Relaxed point defects in Ba3La4O9 (R3)

Each is one defect in a periodic cell, named by the atoms that it adds and removes. Nearby atoms may have rearranged, and its site needn't be the most stable one. Unless it was free, the lattice is the bulk crystal's, which may come from another functional.

One O vacancy (Ba9La12O26, charge +2), loosely relaxed in r2SCAN:
47
Lattice="-3.1822 -1.8373 -9.0244 -9.5467 5.5118 0 0 11.0236 0" pbc="T T T"
Ba -6.358 3.647 -9.018
Ba -9.565 9.26 -8.791
O -5.023 1.441 -8.255
O -5.131 5.902 -8.258
O -11.335 12.428 -8.305
O -8.963 3.483 -8.205
O -11.508 5.993 -8.159
O -12.152 9.125 -8.221
O -8.185 7.08 -8.142
O -5.596 9.024 -8.087
La -9.519 5.522 -7.096
La -3.215 5.51 -6.986
La -6.193 10.927 -6.978
O -8.529 10.94 -6.826
La -9.691 12.94 -6.451
La -3.178 1.84 -6.427
La -6.364 7.349 -6.377
O -2.034 6.948 -5.255
O -5.225 1.344 -5.201
O -8.895 3.717 -5.249
O -8.29 6.869 -5.152
O -1.868 0.393 -5.131
O -2.621 3.705 -5.114
O -5.002 5.922 -5.139
O -5.917 9.294 -5.045
Ba -6.33 3.711 -4.483
Ba -9.471 9.15 -4.494
Ba -3.194 9.169 -4.369
La -9.55 5.42 -3.638
La -3.137 5.556 -3.546
La -6.258 11.086 -3.39
Ba -3.021 1.902 -2.696
Ba -6.416 7.403 -2.644
O -7.611 5.094 -2.252
O -9.994 7.374 -2.324
O -7.718 9.676 -2.293
O -4.445 4.057 -2.193
O -3.795 7.432 -2.234
O -7.018 12.909 -2.175
O -1.311 5.118 -2.144
O -1.327 9.651 -2.137
O -4.478 10.778 -2.067
Ba -9.588 12.888 -1.667
La -6.387 3.777 -0.948
La -9.526 9.159 -0.853
La -3.219 9.221 -0.779
Ba -9.513 5.56 -0.041

One O vacancy (Ba9La12O26), relaxed in r2SCAN:
47
Lattice="-3.1822 -1.8373 -9.0244 -9.5467 5.5118 0 0 11.0236 0" pbc="T T T"
Ba -12.64 14.651 -8.983
Ba -9.482 9.32 -8.905
O -11.352 12.31 -8.377
O -5.162 5.863 -8.251
O -9.105 3.636 -8.235
O -12.069 9.124 -8.25
O -8.194 11.634 -8.19
O -4.983 1.606 -8.118
O -8.172 7.098 -8.086
O -5.647 9.068 -8.136
O -11.631 5.924 -8.004
La -6.262 11.036 -7.088
La -3.206 5.486 -7.002
La -9.56 5.559 -7.019
La -9.681 12.97 -6.463
La -3.203 1.873 -6.337
La -6.353 7.364 -6.346
O -2.12 7.027 -5.37
O -9.063 3.809 -5.302
O -5.152 1.339 -5.116
O -2.614 3.793 -5.142
O -5.041 5.872 -5.111
O -8.21 6.843 -5.012
O -5.787 9.22 -5.038
O -1.837 0.599 -4.94
Ba -6.367 3.659 -4.409
Ba -3.174 9.244 -4.372
Ba -9.622 8.962 -4.302
La -3.114 5.588 -3.577
La -9.551 5.386 -3.52
La -6.351 10.993 -3.491
Ba -6.382 7.3 -2.645
Ba -3.133 1.86 -2.525
O -4.479 4.121 -2.312
O -7.634 5.028 -2.229
O -3.786 7.42 -2.242
O -7.698 9.552 -2.204
O -4.465 10.664 -2.157
O -1.372 5.028 -2.052
O -10.08 7.265 -2.096
O -1.289 9.524 -2.094
O -6.908 12.83 -2.143
Ba -9.503 12.796 -1.668
La -6.28 3.688 -0.856
La -3.212 9.188 -0.765
La -9.51 9.136 -0.745
Ba -3.229 5.462 -0.008

One O vacancy (Ba9La12O26, charge +1, atomic moments summing to 0.3 μB), relaxed in r2SCAN:
47
Lattice="-3.1822 -1.8373 -9.0244 -9.5467 5.5118 0 0 11.0236 0" pbc="T T T"
Ba -9.532 9.255 -8.944
O -5.137 5.877 -8.282
O -11.389 12.389 -8.331
O -4.991 1.557 -8.17
O -9.107 3.601 -8.228
O -12.088 9.128 -8.221
O -11.603 5.951 -8.063
O -8.161 7.089 -8.105
O -5.625 9.064 -8.147
O -8.348 11.508 -7.96
La -6.248 11.007 -7.086
La -3.214 5.507 -6.997
La -9.557 5.557 -7.041
La -9.662 12.966 -6.458
La -3.196 1.866 -6.366
La -6.363 7.351 -6.377
O -8.969 3.801 -5.312
O -2.075 6.988 -5.321
O -5.182 1.358 -5.158
O -2.572 3.745 -5.1
O -5.019 5.893 -5.133
O -8.242 6.854 -5.074
O -5.952 9.295 -5.126
O -1.868 0.486 -5.017
Ba -6.352 3.698 -4.407
Ba -3.226 9.214 -4.387
Ba -9.534 9.013 -4.32
La -9.548 5.387 -3.571
La -3.109 5.572 -3.56
La -6.333 11.032 -3.479
Ba -3.086 1.867 -2.621
Ba -6.403 7.295 -2.603
O -4.466 4.099 -2.259
O -3.805 7.425 -2.251
O -7.631 4.995 -2.231
O -10.032 7.338 -2.231
O -7.679 9.578 -2.206
O -4.457 10.67 -2.204
O -1.347 5.085 -2.061
O -1.316 9.571 -2.142
O -6.937 12.816 -2.101
Ba -9.539 12.85 -1.668
La -6.293 3.663 -0.84
La -9.521 9.152 -0.773
La -3.21 9.205 -0.791
Ba -9.459 5.49 -0.011
Ba -3.218 5.483 -0.009

One O vacancy (Ba9La12O26, charge -1, atomic moments summing to 0.3 μB), relaxed in r2SCAN:
47
Lattice="-3.1822 -1.8373 -9.0244 -9.5467 5.5118 0 0 11.0236 0" pbc="T T T"
Ba -6.39 3.619 -8.952
Ba -12.628 14.644 -8.972
Ba -9.484 9.349 -8.872
O -5.047 5.946 -8.35
O -11.329 12.287 -8.356
O -9.204 3.621 -8.281
O -4.942 1.515 -8.185
O -12.072 9.115 -8.233
O -8.168 11.655 -8.24
O -8.158 7.103 -8.107
O -5.639 9.077 -8.121
O -11.622 5.916 -7.974
La -6.263 11.045 -7.087
La -9.528 5.538 -7.028
La -3.225 5.482 -6.96
La -9.688 12.958 -6.5
La -6.35 7.341 -6.36
La -3.222 1.883 -6.34
O -2.119 7.012 -5.369
O -9.29 3.817 -5.295
O -5.152 1.306 -5.114
O -2.642 3.793 -5.101
O -4.998 5.966 -5.045
O -8.202 6.825 -5.012
O -5.779 9.198 -5.024
O -1.871 0.681 -4.871
Ba -6.348 3.692 -4.469
Ba -3.148 9.241 -4.395
Ba -9.628 8.941 -4.309
La -9.565 5.393 -3.517
La -3.069 5.604 -3.53
La -6.354 10.978 -3.487
Ba -6.337 7.267 -2.693
Ba -3.121 1.873 -2.534
O -4.467 4.136 -2.321
O -3.751 7.464 -2.261
O -7.646 5.027 -2.243
O -7.671 9.481 -2.241
O -4.458 10.691 -2.172
O -1.297 5.03 -2.058
O -10.081 7.261 -2.079
O -1.286 9.555 -2.084
O -6.932 12.755 -2.064
Ba -9.528 12.822 -1.594
La -6.277 3.682 -0.903
La -3.211 9.22 -0.771
La -9.468 9.117 -0.745

One O vacancy (Ba12La16O35), relaxed in HSE06:
63
Lattice="-6.347 -3.6644 9.0098 0 7.3289 9.0098 -6.347 3.6644 -9.0098" pbc="T T T"
Ba -6.368 3.721 -4.358
Ba -9.578 1.899 -2.618
Ba -3.076 1.892 -2.562
O -4.579 4.008 -2.297
O -7.049 1.842 -2.182
O -7.659 5.119 -1.989
Ba -6.339 7.34 -1.61
La -6.334 3.592 -0.758
Ba -0.028 0.056 0.033
Ba -9.524 5.503 0.052
O -5.7 5.474 0.74
O -5.047 8.777 0.693
O -11.49 2.296 0.835
O -8.272 7.712 0.75
O -8.886 -0.114 0.905
O -2.535 -0.149 1.003
O -5.318 2.117 1.009
O -8.179 3.463 0.954
La -9.498 1.847 1.949
La -6.347 7.349 2.02
La -3.324 1.688 2.096
La -6.339 3.707 2.68
O -11.221 2.09 3.754
O -1.899 3.018 3.762
O -5.66 5.644 3.843
O -5.224 8.839 3.805
O -8.191 7.604 3.861
O -8.836 -0.016 3.979
O -4.973 2.34 4.01
O -8.193 3.242 4.006
O -2.759 -0.045 4.05
Ba -6.274 0.017 4.611
Ba -3.16 5.418 4.587
Ba -9.528 5.475 4.673
La -9.535 1.822 5.457
La -3.085 1.886 5.522
La -6.331 7.36 5.468
Ba -6.338 3.604 6.413
O -6.848 -1.811 6.81
O -3.765 3.76 6.796
O -7.579 5.842 6.807
O -10.72 6.941 6.753
O -4.413 7.024 6.817
O -4.491 0.487 6.852
O -7.66 1.417 6.869
O -10.119 3.651 6.912
O -1.225 5.919 6.985
La -6.287 0.027 8.192
La -3.203 5.548 8.218
La -9.491 5.572 8.208
Ba -9.537 2.02 8.994
Ba -6.364 7.243 9.03
O -5.829 1.681 9.889
O -8.355 4.153 9.919
O -4.97 5.137 9.89
La -6.37 3.63 10.993
La -3.208 5.429 11.68
La -9.519 5.503 11.701
La -6.265 -0.033 11.758
O -5.715 1.927 12.836
O -5.154 5.044 12.903
O -8.26 3.985 12.966
La -6.351 3.605 14.471

Sn in place of one O atom (Ba9La12O26Sn, charge -2), loosely relaxed in r2SCAN:
48
Lattice="-3.1822 -1.8373 -9.0244 -9.5467 5.5118 0 0 11.0236 0" pbc="T T T"
Ba -12.625 3.999 -8.816
O -5.172 5.999 -8.265
O -5.722 9.008 -8.26
O -7.987 6.717 -8.19
O -9.279 3.544 -8.134
O -11.268 6.53 -8.055
O -8.852 11.108 -8.088
O -11.553 12.782 -7.995
Sn -5.437 1.93 -7.515
La -3.172 5.365 -7.387
La -6.922 10.513 -6.962
La -9.488 5.461 -6.918
La -6.288 7.185 -6.473
La -9.553 12.881 -6.308
La -2.9 1.771 -5.859
O -2.209 3.953 -5.568
O -11.228 5.458 -5.246
O -4.95 5.881 -5.171
O -8.815 3.694 -5.066
O -8.218 6.791 -5.092
O -5.91 9.154 -5.103
O -8.157 11.37 -5.027
O -1.752 6.985 -4.849
Ba -3.202 9.018 -4.458
Ba -6.255 3.587 -4.443
Ba -9.362 9.163 -4.376
O -4.289 1.65 -4.081
La -3.122 5.392 -3.714
La -6.137 11.132 -3.576
La -9.549 5.433 -3.459
Ba -6.361 7.273 -2.772
Ba -9.531 12.695 -2.562
O -1.255 4.851 -2.471
O -3.77 7.387 -2.437
O -6.936 12.952 -2.372
O -7.591 9.55 -2.296
O -1.329 9.454 -2.348
O -4.681 4.305 -2.101
O -10.185 7.298 -2.062
O -7.787 5.173 -1.947
O -4.598 10.6 -1.901
Ba -3.305 1.949 -1.744
La -3.059 9.198 -0.895
La -9.532 9.328 -0.826
La -6.594 3.561 -0.737
Ba -3.783 5.961 -0.178
O -8.909 11.511 -0.148
Ba -6.453 10.603 -0.004

Sn in place of one O atom (Ba9La12O26Sn), loosely relaxed in r2SCAN:
48
Lattice="-3.1822 -1.8373 -9.0244 -9.5467 5.5118 0 0 11.0236 0" pbc="T T T"
Ba -12.563 3.73 -8.961
O -5.039 6.102 -8.336
O -9.303 3.558 -8.211
O -8.028 6.707 -8.233
O -5.733 9.052 -8.207
O -11.413 12.485 -8.171
O -11.573 5.992 -8.055
O -8.557 11.168 -8.148
O -11.714 8.988 -7.926
Sn -5.718 2.456 -7.231
La -3.215 5.429 -7.157
La -9.556 5.408 -6.936
La -6.681 10.661 -6.901
La -6.304 7.188 -6.483
La -9.498 12.816 -6.432
La -2.892 1.839 -6.169
O -5.124 1.165 -5.516
O -4.863 5.915 -5.214
O -9.067 3.668 -5.055
O -11.273 5.723 -5.117
O -8.183 6.738 -5.097
O -1.837 6.787 -5.125
O -5.932 9.089 -5.037
O -8.211 11.317 -5.047
O -2.501 3.424 -4.575
Ba -3.177 9.081 -4.531
Ba -6.44 3.801 -4.339
Ba -9.456 9.166 -4.261
La -3.113 5.495 -3.593
La -6.235 11.062 -3.573
La -9.587 5.545 -3.478
Ba -9.51 12.859 -2.754
Ba -6.424 7.339 -2.741
O -3.831 7.549 -2.429
O -6.916 12.925 -2.379
O -1.299 9.517 -2.33
O -1.208 5.1 -2.161
O -4.339 10.834 -2.233
Ba -3.098 2.114 -2.104
O -4.593 4.296 -2.123
O -7.708 5.046 -2.142
O -7.593 9.645 -2.133
O -10.022 7.414 -1.969
La -3.053 9.333 -0.939
La -6.445 3.547 -0.786
La -9.446 9.345 -0.69
Ba -3.729 6.099 -0.244
Ba -6.214 10.751 -0.007

Sn in place of one O atom (Ba9La12O26Sn, charge +2), relaxed in r2SCAN:
48
Lattice="-3.1822 -1.8373 -9.0244 -9.5467 5.5118 0 0 11.0236 0" pbc="T T T"
Ba -6.488 3.419 -8.96
Ba -9.63 9.225 -8.893
O -9.234 3.61 -8.49
O -11.41 12.248 -8.525
O -4.907 1.351 -8.16
O -12.186 9.075 -8.154
O -8.299 11.531 -8.172
O -11.446 6.027 -8.109
O -5.359 5.73 -8.048
O -8.248 7.254 -8.019
O -5.503 8.983 -7.982
La -9.484 5.542 -7.071
La -6.26 10.94 -7.059
La -9.761 12.917 -6.965
La -3.263 5.437 -6.857
La -3.108 1.764 -6.379
La -6.344 7.309 -6.314
O -2.088 7.007 -5.566
O -8.711 3.501 -5.363
O -5.056 1.223 -5.168
O -2.571 3.73 -5.085
O -11.28 5.773 -5.144
O -8.236 6.656 -5.096
O -4.874 6.047 -4.984
O -6.11 9.272 -5.038
Ba -6.082 3.735 -4.664
Ba -9.352 8.915 -4.36
Ba -3.175 9.082 -4.415
Sn -8.944 12.762 -4.089
La -9.496 5.206 -3.568
La -2.949 5.599 -3.506
La -6.205 10.99 -3.457
O -7.292 13.024 -2.726
Ba -2.941 1.864 -2.578
Ba -6.321 7.268 -2.508
O -4.452 4.07 -2.368
O -7.556 5.055 -2.309
O -9.874 7.301 -2.334
O -3.653 7.477 -2.21
O -7.616 9.644 -2.155
O -1.463 4.958 -1.863
O -1.354 9.802 -1.89
O -4.519 10.882 -1.915
La -6.361 3.559 -1.176
Ba -9.908 12.835 -1.119
La -9.469 9.103 -0.79
La -3.277 9.288 -0.698
Ba -9.421 5.561 -0.009

Sn in place of one O atom (Ba9La12O26Sn, charge +4), loosely relaxed in r2SCAN:
48
Lattice="-3.1822 -1.8373 -9.0244 -9.5467 5.5118 0 0 11.0236 0" pbc="T T T"
Ba -6.62 4.454 -8.928
Ba -3.214 9.165 -8.919
Ba -9.481 9.528 -8.919
O -7.627 11.329 -8.732
O -4.797 6.182 -8.277
O -12.06 9.007 -8.164
O -10.841 11.946 -8.178
O -9.098 3.524 -8.055
O -7.947 6.695 -8.148
O -11.77 5.917 -8.034
O -5.646 8.981 -7.951
La -9.614 5.543 -6.969
La -3.076 5.456 -6.907
La -6.328 10.741 -6.711
La -3.17 1.884 -6.409
La -6.257 7.223 -6.338
La -9.563 12.884 -6.28
O -8.275 11.081 -5.485
O -5.217 1.327 -5.257
O -2.026 6.939 -5.249
O -2.647 3.736 -5.091
O -9.11 3.845 -5.087
O -8.268 6.805 -5.142
O -1.781 0.658 -5.016
O -4.995 5.789 -4.964
O -5.809 9.142 -4.989
Ba -9.573 9.02 -4.558
Ba -6.493 3.687 -4.451
Ba -3.144 9.16 -4.37
La -9.519 5.499 -3.521
La -2.97 5.543 -3.457
La -6.623 11.019 -3.491
Ba -3.455 1.625 -3.057
Ba -6.188 7.369 -2.755
O -7.851 9.326 -2.513
O -7.594 5.127 -2.186
O -3.596 7.488 -2.205
O -4.749 10.544 -2.228
O -6.933 12.903 -2.152
O -1.367 9.797 -2.134
O -1.211 5.214 -1.949
O -4.012 4.005 -1.8
Ba -9.638 13.034 -1.602
O -1.445 2 -1.405
La -6.273 3.78 -0.808
La -9.315 9.268 -0.841
La -3.254 9.533 -0.793
Sn -2.789 3.193 -0.342

Sn in place of one O atom (Ba9La12O26Sn, charge -1, atomic moments summing to 0.5 μB), relaxed in r2SCAN:
48
Lattice="-3.1822 -1.8373 -9.0244 -9.5467 5.5118 0 0 11.0236 0" pbc="T T T"
Ba -9.623 8.774 -9.012
Ba -12.578 3.939 -8.84
O -5.162 6.012 -8.288
O -5.69 9.028 -8.252
O -7.999 6.709 -8.186
O -9.28 3.548 -8.133
O -8.724 11.108 -8.142
O -11.373 6.426 -8.023
O -11.502 12.718 -8.008
Sn -5.524 2.132 -7.488
La -3.187 5.353 -7.378
La -6.876 10.515 -6.959
La -9.493 5.451 -6.893
La -6.272 7.175 -6.469
La -9.54 12.864 -6.304
La -2.937 1.771 -5.924
O -2.207 3.897 -5.55
O -11.215 5.601 -5.162
O -4.935 5.871 -5.178
O -8.882 3.713 -5.088
O -8.184 6.787 -5.084
O -5.862 9.181 -5.128
O -8.149 11.333 -5.055
O -1.743 6.976 -4.848
Ba -6.313 3.631 -4.384
Ba -3.156 9.045 -4.445
Ba -9.377 9.144 -4.381
O -4.42 1.603 -4.209
La -3.11 5.403 -3.722
La -6.188 11.101 -3.539
La -9.534 5.446 -3.436
Ba -6.358 7.271 -2.79
Ba -9.561 12.69 -2.501
O -1.267 4.83 -2.448
O -3.765 7.411 -2.437
O -6.971 12.946 -2.362
O -7.595 9.52 -2.27
O -1.322 9.468 -2.33
O -4.642 4.285 -2.095
O -7.749 5.152 -1.964
O -10.182 7.293 -2.043
Ba -3.311 1.95 -1.854
O -4.598 10.642 -1.888
La -3.058 9.237 -0.887
La -9.516 9.298 -0.841
La -6.566 3.543 -0.739
Ba -3.818 6.015 -0.222
O -8.899 11.46 -0.104

Sn in place of one O atom (Ba9La12O26Sn, charge +1, atomic moments summing to 0.6 μB), relaxed in r2SCAN:
48
Lattice="-3.1822 -1.8373 -9.0244 -9.5467 5.5118 0 0 11.0236 0" pbc="T T T"
Ba -12.588 3.722 -8.97
Ba -9.43 8.964 -9.009
O -5.047 6.082 -8.348
O -9.183 3.525 -8.165
O -8.052 6.725 -8.246
O -5.739 9.045 -8.191
O -8.499 11.215 -8.136
O -11.397 12.514 -8.148
O -11.588 5.976 -8.044
O -11.82 8.971 -7.917
Sn -5.686 2.519 -7.214
La -3.216 5.474 -7.154
La -9.547 5.4 -6.939
La -6.641 10.655 -6.895
La -6.316 7.171 -6.488
La -9.519 12.807 -6.392
La -2.887 1.812 -6.159
O -5.203 1.276 -5.52
O -4.863 5.905 -5.224
O -11.278 5.732 -5.122
O -8.197 6.737 -5.11
O -1.856 6.772 -5.134
O -5.944 9.115 -5.073
O -8.194 11.325 -5.064
O -9.052 3.659 -5.041
O -2.495 3.394 -4.576
Ba -3.174 9.062 -4.528
Ba -6.45 3.814 -4.287
Ba -9.453 9.167 -4.278
La -3.114 5.472 -3.602
La -6.263 11.075 -3.552
La -9.584 5.539 -3.477
Ba -6.425 7.351 -2.76
Ba -9.534 12.864 -2.69
O -3.827 7.554 -2.447
O -1.315 9.537 -2.32
O -6.939 12.912 -2.326
O -4.365 10.845 -2.227
Ba -3.097 2.117 -2.117
O -4.604 4.298 -2.13
O -7.702 5.063 -2.128
O -1.226 5.085 -2.144
O -7.595 9.651 -2.131
O -10.022 7.407 -1.976
La -3.079 9.357 -0.942
La -6.438 3.567 -0.767
La -9.427 9.313 -0.721
Ba -3.746 6.136 -0.291

Sn in place of one O atom (Ba9La12O26Sn, charge +3, atomic moments summing to 0.5 μB), loosely relaxed in r2SCAN:
48
Lattice="-3.1822 -1.8373 -9.0244 -9.5467 5.5118 0 0 11.0236 0" pbc="T T T"
Ba -6.458 3.447 -8.933
Ba -9.631 9.176 -8.908
O -11.472 12.329 -8.451
O -9.202 3.587 -8.441
O -4.9 1.326 -8.205
O -11.429 6.066 -8.151
O -8.219 7.192 -8.082
O -12.195 9.105 -8.136
O -5.31 5.73 -8.039
O -5.492 8.978 -8.008
O -8.396 11.445 -8.048
La -9.507 5.553 -7.092
La -6.273 10.93 -7.093
La -9.797 12.921 -6.943
La -3.263 5.442 -6.799
La -3.138 1.76 -6.398
La -6.357 7.33 -6.342
O -1.987 6.954 -5.41
O -5.144 1.258 -5.221
O -8.73 3.415 -5.225
O -11.313 5.74 -5.18
O -8.266 6.666 -5.152
O -2.677 3.704 -5.053
O -6.265 9.329 -5.09
O -4.876 6.126 -4.975
Ba -6.048 3.793 -4.616
Ba -9.324 8.952 -4.383
Ba -3.177 9.078 -4.404
Sn -8.833 12.695 -4.094
La -9.5 5.283 -3.584
La -2.973 5.591 -3.462
La -6.157 10.994 -3.467
O -7.297 13.037 -2.716
Ba -2.941 1.908 -2.594
Ba -6.323 7.305 -2.495
O -9.886 7.336 -2.375
O -4.479 4.062 -2.319
O -7.549 5.078 -2.309
O -3.679 7.479 -2.203
O -7.625 9.689 -2.196
O -1.303 9.689 -1.998
O -4.459 10.846 -1.979
O -1.458 4.999 -1.852
La -6.383 3.598 -1.138
Ba -9.888 12.824 -1.101
La -9.471 9.126 -0.808
La -3.235 9.273 -0.714
Ba -9.439 5.584 -0.036

N in place of one O atom (Ba9La12NO26, charge -1), loosely relaxed in r2SCAN:
48
Lattice="-3.1822 -1.8373 -9.0244 -9.5467 5.5118 0 0 11.0236 0" pbc="T T T"
Ba -3.195 -1.738 -9.018
Ba -6.348 3.634 -9.009
N -5.046 1.38 -8.269
O -11.418 6 -8.253
O -12.1 9.144 -8.209
O -5.736 9.079 -8.221
O -8.39 11.394 -8.221
O -8.879 3.53 -8.093
O -5.227 5.907 -8.104
O -8.177 7.05 -8.125
O -11.402 12.616 -8.118
La -9.543 5.507 -7.055
La -3.197 5.511 -7.054
La -6.377 11.019 -7.014
La -3.223 1.835 -6.402
La -6.37 7.355 -6.366
La -9.55 12.862 -6.349
O -2.62 3.816 -5.262
O -11.333 5.814 -5.304
O -5.14 1.354 -5.171
O -5.074 5.902 -5.071
O -8.281 6.904 -5.086
O -1.93 6.932 -5.076
O -8.955 3.645 -5.001
O -5.748 9.187 -5.046
O -8.251 11.432 -5.029
Ba -6.347 3.639 -4.37
Ba -9.574 9.183 -4.372
Ba -3.166 9.183 -4.359
La -9.609 5.526 -3.586
La -3.206 5.468 -3.577
La -6.315 11.038 -3.551
Ba -6.397 7.35 -2.643
Ba -9.551 12.865 -2.645
O -1.28 5.09 -2.27
O -3.793 7.373 -2.257
O -7.67 9.598 -2.264
O -7.698 5.095 -2.198
O -10.14 7.363 -2.195
O -1.345 9.602 -2.189
O -6.96 12.892 -2.183
O -4.514 4.098 -2.111
O -4.5 10.608 -2.064
Ba -3.185 1.853 -1.71
La -6.445 3.698 -0.771
La -3.185 9.113 -0.783
La -9.55 9.231 -0.786
Ba -6.383 10.973 -0.008

N in place of one O atom (Ba9La12NO26, charge +1), loosely relaxed in r2SCAN:
48
Lattice="-3.1822 -1.8373 -9.0244 -9.5467 5.5118 0 0 11.0236 0" pbc="T T T"
Ba -9.584 9.211 -8.928
O -5.042 5.956 -8.363
O -12.122 9.136 -8.274
O -11.304 12.417 -8.317
O -5.048 1.583 -8.099
O -8.891 3.451 -8.129
O -11.566 5.921 -8.142
O -8.158 7.012 -8.135
O -5.68 9.055 -8.105
La -9.534 5.504 -7.055
La -3.186 5.519 -7.006
La -6.148 10.962 -6.878
O -8.614 10.758 -6.743
La -3.13 1.887 -6.441
La -6.342 7.334 -6.391
La -9.699 12.965 -6.314
N -8.108 11.353 -5.425
O -2.164 7.043 -5.273
O -8.968 3.83 -5.22
O -2.569 3.789 -5.171
O -5.041 5.767 -5.224
O -11.293 6.018 -5.149
O -8.208 6.893 -5.085
O -4.95 1.274 -5.041
O -5.779 9.195 -5.03
Ba -6.373 3.648 -4.468
Ba -9.513 9.151 -4.517
Ba -3.218 9.308 -4.355
La -9.532 5.484 -3.577
La -3.159 5.572 -3.567
La -6.455 11.093 -3.495
Ba -3.155 1.851 -2.758
Ba -6.388 7.434 -2.681
O -3.795 7.438 -2.258
O -4.465 4.063 -2.23
O -7.58 5.102 -2.247
O -10.114 7.35 -2.224
O -4.543 10.686 -2.161
O -1.347 5.141 -2.119
O -7.69 9.638 -2.138
O -1.309 9.659 -2.117
O -6.942 12.87 -2.05
Ba -9.58 12.885 -1.654
La -6.375 3.806 -0.893
La -9.59 9.142 -0.838
La -3.244 9.247 -0.812
Ba -3.157 5.563 -0.005
Ba -0.028 10.998 -0.016

N in place of one O atom (Ba9La12NO26, charge +3, atomic moments summing to 1.4 μB), loosely relaxed in r2SCAN:
48
Lattice="-3.1822 -1.8373 -9.0244 -9.5467 5.5118 0 0 11.0236 0" pbc="T T T"
O -5.474 10.28 -8.852
N -5.213 0.49 -8.787
Ba -9.719 9.204 -8.847
O -8.943 3.645 -8.209
O -2.984 3.489 -8.116
O -11.545 5.997 -8.085
O -5.185 6.206 -8.082
O -11.346 12.434 -8.124
O -8.116 7.28 -7.99
O -8.502 11.354 -7.92
La -9.511 5.542 -7.005
La -3.244 5.529 -6.993
La -6.689 11.062 -6.609
La -3.143 1.846 -6.3
La -9.689 12.895 -6.307
La -6.399 7.22 -6.206
O -5.306 1.496 -5.415
O -5.843 9.315 -5.288
O -9.074 3.789 -5.183
O -2.505 3.69 -5.076
O -2.072 6.945 -5.113
O -1.877 0.442 -5.013
O -5.058 5.774 -5.026
O -8.262 6.777 -5.026
O -8.252 11.525 -4.901
Ba -9.486 9.122 -4.374
Ba -3.179 9.216 -4.375
Ba -6.491 3.648 -4.336
La -9.572 5.446 -3.514
La -3.153 5.472 -3.539
La -6.305 11.031 -3.373
Ba -3.015 1.886 -2.592
Ba -9.544 12.85 -2.414
Ba -6.365 7.155 -2.34
O -9.934 7.397 -2.247
O -4.372 10.685 -2.202
O -4.409 4.078 -2.077
O -7.682 4.923 -2.078
O -1.273 5.04 -2.123
O -7.509 9.537 -2.101
O -1.355 9.582 -2.111
O -6.928 12.782 -2.053
O -3.748 7.316 -2.005
La -9.393 9.164 -0.863
La -3.24 9.189 -0.804
La -6.241 3.582 -0.714
Ba -9.293 5.42 -0.023
Ba -3.112 5.562 -0.025

N in place of one O atom (Ba9La12NO26, atomic moments summing to 0.8 μB), loosely relaxed in r2SCAN:
48
Lattice="-3.1822 -1.8373 -9.0244 -9.5467 5.5118 0 0 11.0236 0" pbc="T T T"
Ba -9.545 9.188 -9.02
O -5.18 5.927 -8.182
O -12.071 9.102 -8.15
O -5.03 1.589 -8.091
O -8.905 3.569 -8.116
O -11.586 5.902 -8.115
O -8.186 7.047 -8.111
O -5.701 9.083 -8.126
O -8.37 11.422 -8.068
O -11.37 12.575 -8.132
La -9.56 5.524 -7.026
La -3.191 5.52 -7.049
La -6.337 11.028 -7.046
La -3.17 1.862 -6.37
La -6.358 7.336 -6.367
La -9.577 12.902 -6.387
O -1.799 0.467 -5.091
O -2.582 3.748 -5.106
O -9.047 3.763 -5.129
O -5.028 5.838 -5.141
O -8.25 6.884 -5.068
O -1.957 6.927 -5.119
O -5.798 9.196 -5.054
O -4.994 1.361 -5
N -8.159 11.57 -4.988
Ba -6.41 3.614 -4.402
Ba -9.579 9.122 -4.356
Ba -3.176 9.223 -4.388
La -3.199 5.519 -3.574
La -9.548 5.512 -3.544
La -6.362 11.006 -3.533
Ba -3.199 1.821 -2.621
Ba -6.377 7.348 -2.588
Ba -9.55 12.861 -2.499
O -4.506 4.064 -2.2
O -7.647 5.053 -2.175
O -1.298 5.087 -2.178
O -10.135 7.383 -2.179
O -3.783 7.383 -2.199
O -7.693 9.572 -2.155
O -1.364 9.61 -2.199
O -4.514 10.597 -2.172
O -6.94 12.856 -2.116
La -6.35 3.666 -0.78
La -9.56 9.192 -0.771
La -3.195 9.182 -0.779
Ba -3.192 5.525 -0.023
Ba -9.547 16.523 -0.012

N in place of one O atom (Ba9La12NO26, charge +2, atomic moments summing to 0.7 μB), loosely relaxed in r2SCAN:
48
Lattice="-3.1822 -1.8373 -9.0244 -9.5467 5.5118 0 0 11.0236 0" pbc="T T T"
Ba -12.684 14.468 -8.998
Ba -9.599 9.042 -8.879
N -5.354 0.83 -8.74
O -5.4 10.496 -8.738
O -8.964 3.654 -8.314
O -3.567 3.521 -8.16
O -11.353 6.302 -8.172
O -8.009 7.055 -8.068
O -11.278 12.414 -8.129
O -4.859 7.032 -8.007
O -8.507 11.293 -7.909
La -3.269 5.559 -7.042
La -9.517 5.514 -6.927
La -6.569 11.099 -6.683
La -3.159 1.887 -6.32
La -9.663 12.847 -6.324
La -6.369 7.27 -6.157
O -2.377 3.789 -5.316
O -5.044 5.594 -5.29
O -5.824 9.337 -5.264
O -5.193 1.417 -5.232
O -9.01 3.734 -5.167
O -8.375 6.801 -5.154
O -1.85 0.349 -5.13
O -2.074 6.986 -5.109
O -8.231 11.561 -4.871
Ba -9.457 9.157 -4.381
Ba -3.168 9.231 -4.384
Ba -6.458 3.57 -4.303
La -3.208 5.441 -3.604
La -9.502 5.476 -3.512
La -6.301 10.952 -3.372
Ba -9.541 12.83 -2.623
Ba -3.007 1.789 -2.338
O -1.266 5.028 -2.348
O -9.92 7.377 -2.257
O -1.393 9.6 -2.223
O -4.426 4.007 -2.137
O -7.692 4.894 -2.058
O -7.543 9.546 -2.052
O -6.98 12.719 -2.061
O -3.752 7.186 -2
O -4.488 10.641 -1.926
Ba -6.406 7.148 -1.627
La -9.518 9.187 -0.872
La -3.191 9.083 -0.814
La -6.296 3.479 -0.721
Ba -3.119 5.306 -0.071
